Relaxed crystal structures

ScP3O9 (Cc), relaxed in r2SCAN:
{"group": "Cc", "cell": {"a": 13.619, "b": 6.569, "c": 9.718, "beta": 127.13}, "sites": [["Sc", "4a", 0, 0.2358, 0], ["P", "4a", 0.1439, 0.1044, 0.829], ["P", "4a", 0.2417, 0.4329, 0.7285], ["P", "4a", 0.3543, 0.0851, 0.6691], ["O", "4a", 0.0397, 0.1228, 0.8393], ["O", "4a", 0.1285, 0.0444, 0.2018], ["O", "4a", 0.1536, 0.4182, 0.0952], ["O", "4a", 0.1709, 0.323, 0.7908], ["O", "4a", 0.2599, 0.2615, 0.6295], ["O", "4a", 0.2692, 0.067, 0.0145], ["O", "4a", 0.3621, 0.4905, 0.3824], ["O", "4a", 0.3974, 0.0217, 0.3318], ["O", "4a", 0.4488, 0.1678, 0.653]]}
